Relaxed crystal structures

(H3O)NH4Ge2Cl6 (R3), relaxed in r2SCAN+rVV10:
{"group": "R3", "cell": {"a": 7.757, "c": 16.377}, "sites": [["Ge", "3a", 0, 0, 0.0165], ["Ge", "3a", 0, 0, 0.516], ["Cl", "9b", 0.2507, 0.2644, 0.0977], ["Cl", "9b", 0.7249, 0.7696, 0.5924], ["N", "3a", 0, 0, 0.2796], ["H", "3a", 0, 0, 0.3421], ["H", "9b", 0.0308, 0.1384, 0.2594], ["O", "3a", 0, 0, 0.7783], ["H", "9b", 0.863, 0.9693, 0.7618]]}

(H3O)NH4Ge2I6 (R3), relaxed in r2SCAN+rVV10:
{"group": "R3", "cell": {"a": 8.159, "c": 21.039}, "sites": [["Ge", "3a", 0, 0, 0.0165], ["Ge", "3a", 0, 0, 0.5217], ["I", "9b", 0.2556, 0.3243, 0.0857], ["I", "9b", 0.6677, 0.7623, 0.5846], ["N", "3a", 0, 0, 0.2829], ["H", "3a", 0, 0, 0.3316], ["H", "9b", 0.0089, 0.1242, 0.2673], ["O", "3a", 0, 0, 0.7745], ["H", "9b", 0.8778, 0.9924, 0.7614]]}

CH3NH3TlGe2Br6 (R3), relaxed in r2SCAN+rVV10:
{"group": "R3", "cell": {"a": 7.611, "c": 21.335}, "sites": [["Ge", "3a", 0, 0, 0.0165], ["Ge", "3a", 0, 0, 0.5144], ["Br", "9b", 0.221, 0.3232, 0.0769], ["Br", "9b", 0.6725, 0.8371, 0.5766], ["Tl", "3a", 0, 0, 0.7936], ["N", "3a", 0, 0, 0.2881], ["C", "3a", 0, 0, 0.2184], ["H", "9b", 0.9915, 0.871, 0.3063], ["H", "9b", -0.0039, 0.1334, 0.2023]]}

CH3NH3TlGe2Cl6 (P1), relaxed in r2SCAN+rVV10:
{"group": "P1", "cell": {"a": 8.244, "b": 7.092, "c": 5.474, "alpha": 89.27, "beta": 84.19, "gamma": 89.36}, "sites": [["Ge", "1a", 0, 0, 0], ["Ge", "1a", 0.51, 0.4803, -0.0455], ["Tl", "1a", 0.0837, 0.5128, 0.5575], ["Cl", "1a", 0.1951, 0.7561, 1.011], ["Cl", "1a", 0.179, 0.254, 1.0097], ["Cl", "1a", 1.0148, 0.0025, 0.5697], ["Cl", "1a", 0.6527, 0.1923, 0.9238], ["Cl", "1a", 0.7481, 0.6648, 0.9229], ["Cl", "1a", 0.4815, 0.5057, 0.5255], ["N", "1a", 0.6175, 0.9398, 0.4373], ["C", "1a", 0.4406, -0.0114, 0.4693], ["H", "1a", 0.6779, 0.0029, 0.5692], ["H", "1a", 0.6338, 0.7967, 0.452], ["H", "1a", 0.6687, 0.9843, 0.268], ["H", "1a", 0.381, 0.9189, 0.3275], ["H", "1a", 0.4275, 0.1406, 0.4526], ["H", "1a", 0.3903, 0.9407, 0.6503]]}

CH3NH3TlGe2Cl5F (P1), relaxed in r2SCAN+rVV10:
{"group": "P1", "cell": {"a": 7.644, "b": 7.125, "c": 5.49, "alpha": 88.07, "beta": 83.23, "gamma": 94.16}, "sites": [["Ge", "1a", 0, 0, 0], ["Ge", "1a", 0.5513, 0.5591, 1.0016], ["Tl", "1a", 0.1084, 0.495, 0.5361], ["Cl", "1a", 0.2034, 0.766, -0.0195], ["Cl", "1a", 0.2298, 0.2449, -0.008], ["Cl", "1a", -0.001, 0.0241, 0.5704], ["Cl", "1a", 0.8068, 0.3873, 0.9914], ["F", "1a", 0.6776, 0.7904, 0.9583], ["Cl", "1a", 0.5443, 0.543, 0.5706], ["N", "1a", 0.5625, 1.0726, 0.6724], ["C", "1a", 0.5085, 1.0334, 0.4268], ["H", "1a", 0.6629, 0.1767, 0.6613], ["H", "1a", 0.6057, 0.9553, 0.7562], ["H", "1a", 0.619, 0.9808, 0.3131], ["H", "1a", 0.3967, 0.9283, 0.4501], ["H", "1a", 0.4703, 0.1635, 0.3462], ["H", "1a", 0.4579, 1.1176, 0.7859]]}

CH3NH3TlGe2Cl6 (P1), relaxed in r2SCAN+rVV10:
{"group": "P1", "cell": {"a": 8.186, "b": 7.073, "c": 8.444, "alpha": 61.39, "beta": 52.09, "gamma": 87.75}, "sites": [["Ge", "1a", 0.5, 0.5, 0], ["Ge", "1a", 0.0184, 0.0016, 0.9577], ["Tl", "1a", 0.7795, 0.2727, 0.4347], ["Cl", "1a", 0.6945, 0.295, 0.1064], ["Cl", "1a", 0.6594, 0.8391, -0.0804], ["Cl", "1a", 0.7957, 0.7627, 0.3877], ["Cl", "1a", 0.2272, 0.767, 0.8836], ["Cl", "1a", 0.2795, 0.2521, 0.8763], ["Cl", "1a", 0.1868, 0.3498, 0.4077], ["N", "1a", 0.3551, 0.7496, 0.448], ["C", "1a", 0.1678, 0.8062, 0.4717], ["H", "1a", 0.3022, 0.6068, 0.6095], ["H", "1a", 0.4464, 0.7193, 0.3147], ["H", "1a", 0.4608, 0.8857, 0.3951], ["H", "1a", 0.2351, 0.9491, 0.2913], ["H", "1a", 0.0832, 0.8538, 0.6001], ["H", "1a", 0.0555, 0.6553, 0.5371]]}

CH3NH3InGe2Cl6 (P1), relaxed in r2SCAN+rVV10:
{"group": "P1", "cell": {"a": 8.185, "b": 7.203, "c": 5.463, "alpha": 86.62, "beta": 85.87, "gamma": 89.84}, "sites": [["Ge", "1a", 0, 0, 0], ["Ge", "1a", 0.5049, 0.4896, 0.973], ["In", "1a", 0.0747, 0.5361, 0.6109], ["Cl", "1a", 0.194, 0.7541, 0.0287], ["Cl", "1a", 0.1863, 0.2468, 0.0002], ["Cl", "1a", 0.0118, -0.0008, 0.5701], ["Cl", "1a", 0.68, 0.2308, 0.9154], ["Cl", "1a", 0.72, 0.7055, 0.9544], ["Cl", "1a", 0.459, 0.5411, 0.5484], ["N", "1a", 0.6152, 0.9727, 0.4425], ["C", "1a", 0.4387, 1.0208, 0.4827], ["H", "1a", 0.6825, 0.0278, 0.5722], ["H", "1a", 0.6303, 0.8313, 0.4539], ["H", "1a", 0.6612, 1.0236, 0.2718], ["H", "1a", 0.3722, 0.9584, 0.3433], ["H", "1a", 0.4268, 0.1713, 0.4685], ["H", "1a", 0.3943, 0.9663, 0.665]]}

CH3NH3TlGe2Cl6 (P1), relaxed in r2SCAN+rVV10:
{"group": "P1", "cell": {"a": 8.066, "b": 7.432, "c": 5.474, "alpha": 90.84, "beta": 81.11, "gamma": 89.71}, "sites": [["Ge", "1a", 0, 0, 0], ["Ge", "1a", 0.5169, 0.5145, -0.0262], ["Tl", "1a", 0.0977, 0.4932, 0.6004], ["Cl", "1a", 0.1965, 0.771, 1.0454], ["Cl", "1a", 0.2908, 0.3033, 1.0462], ["Cl", "1a", 1.1123, 0.0571, 0.5922], ["Cl", "1a", 0.7286, 0.2965, 0.8991], ["Cl", "1a", 0.809, 0.7885, 0.8729], ["Cl", "1a", 0.4927, 0.5426, 0.5478], ["N", "1a", 0.4967, -0.0119, 0.679], ["C", "1a", 0.5646, 0.0353, 0.4202], ["H", "1a", 0.6576, 0.1401, 0.4242], ["H", "1a", 0.5922, 0.9434, 0.7684], ["H", "1a", 0.6212, 0.9149, 0.3261], ["H", "1a", 0.4095, 0.888, 0.6853], ["H", "1a", 0.4619, 0.0839, 0.331], ["H", "1a", 0.439, 0.0965, 0.7769]]}
